Relaxed structures from a DFT study of randomly placed Ti vacancies in TiC (Fm-3m); 12.0 per 100 lattice sites, or 24% of the Ti sites

They can include metastable forms, forms that only their symmetry keeps from distorting, and reference structures, such as a clean host or a free molecule. Many lattices were held, and may come from another functional. Learned potentials proposed many of the starting structures, and made any amorphous part.

A periodic cell (104 C and 79 Ti atoms), relaxed in PBEsol with the lattice free:
183
Lattice="6.4554 -8.629 6.4905 -10.7751 -6.4831 0.0011 4.28 -6.431 -10.7397" pbc="T T T"
Ti -4.372 -12.729 -8.748
Ti -2.245 -10.754 -8.713
C -4.384 -10.737 -8.747
Ti 2.041 -6.359 -8.703
C 4.207 -6.316 -8.7
C -2.266 -12.933 -8.624
Ti -0.081 -12.835 -8.602
C -0.119 -10.709 -8.631
C 4.129 -10.639 -8.6
C 2 -8.504 -8.603
Ti 4.057 -8.539 -8.567
Ti 1.997 -10.678 -8.505
Ti -0.116 -8.575 -8.546
C -4.911 -14.34 -6.954
C 5.24 -8.998 -6.681
C 2.348 -6.366 -6.658
C -2.158 -15.018 -6.605
C -4.314 -13.18 -6.573
C 4.337 -12.804 -6.551
Ti -6.474 -12.644 -6.551
C -6.635 -10.662 -6.556
C -2.331 -10.74 -6.572
C 0.061 -17.152 -6.472
C 2.147 -14.992 -6.471
C -0.08 -12.927 -6.452
Ti 2.07 -12.873 -6.471
Ti 6.373 -12.891 -6.499
Ti -2.169 -12.825 -6.462
Ti -2.344 -8.776 -6.536
C -4.426 -8.69 -6.513
Ti 2.101 -4.184 -6.492
Ti -0.049 -15.048 -6.441
C 2.223 -10.775 -6.425
Ti 4.188 -10.769 -6.433
C -0.279 -8.611 -6.422
Ti 0.629 -6.828 -6.018
C -2.326 -18.251 -5.459
Ti -3.553 -15.821 -5.487
C -2.901 -6.952 -4.572
C -2.377 -17.324 -4.536
C 4.341 -6.396 -4.453
C -4.202 -6.275 -4.459
C -2.867 -5.525 -4.529
Ti 2.152 -19.317 -4.408
Ti -0.032 -17.175 -4.368
C 2.116 -17.19 -4.367
Ti 4.292 -17.185 -4.378
C 2.042 -12.847 -4.409
C -2.212 -12.732 -4.375
Ti -6.498 -10.739 -4.423
Ti -0.313 -9 -4.407
C -6.503 -8.45 -4.35
C 1.936 -8.303 -4.381
C -2.259 -8.174 -4.445
C 0.015 -19.289 -4.334
C 0.026 -15.062 -4.329
C 4.205 -15.083 -4.273
C 8.604 -15.112 -4.342
Ti 2.11 -14.998 -4.323
Ti -0.08 -12.91 -4.335
Ti -4.308 -12.779 -4.342
Ti 2.127 -10.795 -4.345
C -4.433 -10.635 -4.27
C 4.177 -10.568 -4.338
Ti -4.381 -8.628 -4.341
Ti 4.298 -8.473 -4.31
C 2.094 -4.091 -4.333
C 6.368 -17.266 -4.194
C -4.473 -14.814 -4.17
C 0.062 -10.878 -4.213
Ti 0.033 -4.063 -4.228
C 1.099 -7.365 -3.957
C -7.087 -8.445 -3.119
C -6.501 -10.846 -2.37
Ti -0.247 -6.675 -2.387
Ti 2.314 -4.011 -2.36
Ti -0.069 -19.291 -2.261
Ti -2.141 -16.98 -2.279
Ti 4.162 -15.13 -2.306
C -0.197 -12.931 -2.263
C -0.087 -17.162 -2.22
Ti 2.078 -17.179 -2.165
C 2.185 -15.103 -2.226
Ti -4.345 -14.97 -2.198
Ti -0.008 -14.952 -2.161
C -4.378 -12.854 -2.179
C 8.269 -12.795 -2.219
C 7.157 -12.057 -2.245
C 6.38 -10.97 -2.216
Ti -4.403 -10.705 -2.215
Ti 4.196 -10.605 -2.238
C -0.136 -8.706 -2.17
C -4.293 -8.545 -2.151
Ti 2.041 -8.539 -2.164
C 4.21 -8.539 -2.239
C -8.025 -8.395 -2.199
Ti 4.198 -6.35 -2.159
C 4.201 -17.186 -2.145
C -2.225 -14.994 -2.143
Ti -2.243 -12.841 -2.15
Ti -0.033 -10.849 -2.096
C -2.202 -10.739 -2.072
C 2.148 -10.66 -2.146
Ti -2.226 -8.662 -2.136
C -2.214 -6.473 -2.057
C -4.282 -4.453 -2.098
C 0.113 -4.521 -2.101
Ti -2.178 -4.302 -2.112
Ti -4.235 -6.488 -2.029
C 2.04 -6.203 -1.934
C 6.217 -15.055 -1.609
C 0.929 -5.471 -1.257
C 6.066 -14.029 -0.782
C 0.07 -6.32 -0.155
C -2.253 -17.168 -0.079
Ti -0.077 -17.158 -0.083
Ti -2.235 -14.971 -0.063
C 4.23 -10.71 -0.095
Ti 6.331 -10.695 -0.051
Ti 2.116 -10.644 -0.075
C -8.746 -6.384 -0.093
Ti -2.314 -2.1 -0.053
C -4.391 -15.073 -0.035
C -0.077 -15.057 -0.034
Ti -4.409 -12.922 -0.015
C -2.33 -12.864 -0.013
Ti -2.165 -10.782 0.011
C -4.484 -10.68 -0.035
C -0.001 -10.701 -0.019
C -2.194 -8.587 0.008
Ti -0.047 -8.589 0
C 2.108 -8.589 -0.016
Ti 4.276 -8.605 -0.022
Ti -4.223 -8.531 -0.006
C -4.31 -6.473 -0.024
C 4.242 -6.529 -0.011
Ti -2.163 -6.401 0.034
Ti -4.388 -4.312 -0.035
C -6.46 -4.188 -0.041
C -2.197 -4.248 -0.01
Ti 2.207 -6.573 0.149
Ti -0.189 -4.099 0.101
C -0.131 -2.119 0.183
C 6.332 -13.299 0.301
C -5.689 -10.605 0.593
C -6.578 -10.582 1.554
Ti -0.029 -14.904 1.866
Ti -2.313 -17.074 1.961
C 2.099 -10.762 2.033
C -2.213 -14.985 2.111
C -4.403 -12.858 2.139
Ti -2.187 -12.89 2.13
Ti 4.206 -10.774 2.131
C -2.165 -10.746 2.123
Ti -0.015 -10.724 2.134
C 6.385 -10.728 2.057
C -4.349 -8.566 2.137
Ti -2.143 -8.551 2.143
C -0.021 -8.553 2.123
C -2.202 -6.405 2.15
Ti 0.006 -6.361 2.126
Ti 4.249 -6.404 2.111
Ti -4.419 -15.035 2.176
C 4.202 -12.95 2.174
C -0.048 -12.853 2.214
Ti -4.243 -10.725 2.226
Ti -6.391 -8.564 2.232
Ti 2.121 -8.642 2.201
C 4.263 -8.596 2.168
C 2.153 -6.443 2.182
Ti 1.999 -12.761 2.495
C -0.013 -10.611 4.248
C -4.383 -14.969 4.284
Ti -2.37 -15.026 4.296
C -2.189 -12.951 4.256
Ti -4.366 -12.827 4.287
C 4.165 -10.762 4.279
Ti -2.105 -10.745 4.264
Ti 4.225 -8.625 4.329
Ti 0.029 -8.536 4.32
C 2.145 -8.377 4.267
C 4.204 -6.24 4.28
Ti 6.386 -8.606 6.419

A periodic cell (104 C and 79 Ti atoms), relaxed in PBEsol with the lattice free:
183
Lattice="-10.8288 -0.0849 -6.5604 -4.1682 8.5189 8.5882 4.3719 8.7346 -8.7014" pbc="T T T"
C -7.17 9.948 -12.138
C -6.596 10.732 -11.105
Ti -1.896 8.855 -10.994
C -8.624 8.518 -10.866
C 0.109 8.647 -10.888
C -6.509 6.503 -10.837
Ti -6.478 8.545 -10.666
C -3.295 7.333 -10.141
C -3.417 8.495 -9.373
C -4.529 9.438 -9.399
Ti -8.711 4.247 -8.871
C -6.422 12.897 -8.86
C -8.705 6.381 -8.79
C -6.637 4.303 -8.737
Ti -6.669 6.369 -8.702
Ti -8.705 8.537 -8.732
C -6.555 8.47 -8.656
C 2.234 8.516 -8.662
Ti 0.08 8.661 -8.714
Ti -6.419 10.626 -8.68
C -8.612 10.71 -8.721
Ti -8.578 12.912 -8.671
C -2.27 9.01 -8.607
C -4.16 10.537 -8.601
C -2.814 10.206 -7.955
Ti -2.155 12.858 -6.788
C -6.727 1.957 -6.672
Ti -6.684 4.258 -6.691
C -2.311 10.678 -6.691
C -4.134 12.895 -6.66
C -8.787 4.309 -6.634
C -6.561 6.337 -6.619
Ti -8.76 6.404 -6.56
Ti 0.06 6.422 -6.595
Ti -6.634 8.43 -6.55
C -8.689 8.518 -6.566
C 0.068 8.567 -6.567
C -6.432 10.514 -6.624
C 2.768 10.46 -6.586
Ti -8.643 10.637 -6.612
C -8.775 12.751 -6.649
C -6.261 15.132 -6.587
C 2.037 6.451 -6.535
Ti 2.16 8.496 -6.538
Ti -1.858 8.729 -6.543
Ti -4.435 10.961 -6.498
Ti -8.879 2.351 -6.417
Ti -2.243 4.03 -6.327
C -5.224 3.527 -5.278
C -4.102 2.864 -4.708
C -2.009 12.844 -4.657
C -8.291 14.721 -4.684
C -6.169 4.259 -4.577
Ti -8.542 12.728 -4.629
Ti -10.896 2.942 -4.518
Ti -6.649 6.333 -4.471
C -1.364 7.261 -4.458
C -6.48 8.43 -4.484
C -2.053 8.417 -4.502
C -8.588 10.598 -4.46
Ti -6.4 10.624 -4.49
C -4.27 10.803 -4.462
Ti -2.149 10.777 -4.451
C -10.783 12.69 -4.473
Ti -6.335 14.983 -4.531
Ti -6.694 2.056 -4.406
Ti -0.027 4.19 -4.374
C 2.083 4.43 -4.372
C -8.624 6.445 -4.363
C -0.234 6.494 -4.43
Ti 2.171 6.499 -4.376
Ti -8.633 8.499 -4.381
Ti 0.163 8.764 -4.391
Ti -10.789 10.566 -4.365
C -6.343 12.802 -4.413
Ti -4.214 12.91 -4.404
C -4.115 14.998 -4.441
C -8.768 2.503 -4.349
C -2.205 4.209 -4.288
C 0.033 10.815 -4.312
C 2.167 12.845 -4.27
C -10.887 8.404 -4.215
Ti 2.092 10.838 -4.228
Ti 0.015 12.886 -4.238
C -3.53 3.844 -3.774
C -8.721 3.329 -3.313
C -11.402 7.611 -3.092
Ti -8.742 14.764 -2.759
C -4.195 4.27 -2.59
C -12.71 8.077 -2.556
C -6.218 2.124 -2.462
C -10.833 6.379 -2.515
C -6.401 10.677 -2.376
Ti -10.739 12.807 -2.385
C -8.567 12.809 -2.445
Ti -6.476 12.789 -2.43
C -8.669 4.137 -2.257
Ti -6.407 4.184 -2.274
Ti -2.073 4.293 -2.254
C -0.009 4.292 -2.261
C -6.404 6.312 -2.328
Ti -8.65 6.404 -2.305
C -8.496 8.471 -2.258
Ti -6.364 8.501 -2.324
Ti -8.489 10.637 -2.302
C -2.148 10.624 -2.301
Ti -4.27 10.716 -2.278
C -10.557 10.804 -2.323
C -1.889 14.924 -2.257
Ti 0.064 2.052 -2.222
Ti -0.038 6.495 -2.22
C -4.261 8.495 -2.217
Ti -2.181 8.514 -2.231
C -0.002 8.609 -2.205
Ti -0.044 10.716 -2.192
C -4.4 12.904 -2.232
C -0.013 13.031 -2.154
C -0.957 13.977 -2.193
Ti -4.142 14.956 -2.243
C -6.558 15.107 -2.245
C -2.046 2.035 -2.135
Ti -10.863 4.199 -2.09
Ti -4.241 6.371 -2.099
C -2.158 6.378 -2.108
Ti -4.164 2.127 -1.969
Ti -12.908 8.273 -0.541
C -12.788 6.26 -0.352
Ti -10.538 10.789 -0.34
C -6.584 4.237 -0.218
Ti 0.004 4.538 -0.207
C 0.071 6.506 -0.164
Ti -8.551 8.47 -0.169
C -4.213 10.771 -0.153
C -3.981 1.953 -0.057
Ti -8.665 4.201 -0.084
C -8.639 6.321 -0.106
Ti -6.458 6.307 -0.145
C -4.291 6.431 -0.143
C -6.452 8.443 -0.124
Ti -4.325 8.594 -0.14
C -2.114 8.585 -0.093
Ti -0.026 8.559 -0.057
C -8.553 10.544 -0.093
Ti -2.123 10.713 -0.13
C 0.023 10.724 -0.057
Ti -4.097 12.842 -0.145
C -4.096 14.969 -0.126
Ti 0.023 12.736 0.01
C -2.084 12.832 0.034
Ti -2.086 14.963 -0.048
Ti -2.031 1.808 0.065
C -0.034 2.494 0.101
Ti -10.784 6.333 0.093
C -10.895 8.561 0.13
C -12.753 10.371 0.121
C -11.711 9.613 0.864
C -1.228 4.866 1.736
C -2.252 5.644 1.753
Ti -4.26 6.421 1.874
Ti -2.147 8.618 1.921
Ti -8.575 10.527 1.921
C -6.378 6.262 1.977
Ti -6.411 8.473 1.982
C -4.246 8.494 1.977
C -2.116 10.639 2.034
Ti -4.237 10.66 2.034
C -4.418 12.825 2.034
Ti -8.559 6.281 2.064
C -8.525 8.467 2.098
C -6.387 10.63 2.068
Ti -2.02 12.793 2.125
Ti -10.547 8.386 2.234
C -4.237 6.186 3.957
Ti -2.207 6.069 4.057
Ti -6.311 6.21 4.101
Ti -4.172 8.412 4.106
C -6.313 8.402 4.224
C -4.212 10.609 4.209
Ti -8.407 8.305 4.259
C -10.553 8.521 4.267
Ti -6.248 10.467 4.26
C -4.089 8.496 6.181
Ti -6.187 8.364 6.42
